Relaxed crystal structures

CsSrP (P4/nmm), relaxed in r2SCAN+rVV10:
{"group": "P4/nmm", "origin": 2, "cell": {"a": 5.332, "c": 8.05}, "sites": [["Sr", "2a", 0.75, 0.25, 0], ["P", "2c", 0.25, 0.25, 0.1829], ["Cs", "2c", 0.25, 0.25, 0.6187]]}

Cs2LiAlP2 (P-4m2), relaxed in r2SCAN+rVV10:
{"group": "P-4m2", "cell": {"a": 4.214, "c": 8.777}, "sites": [["Al", "1a", 0, 0, 0], ["Li", "1b", 0.5, 0.5, 0], ["P", "2g", 0, 0.5, 0.1521], ["Cs", "2g", 0, 0.5, 0.6515]]}
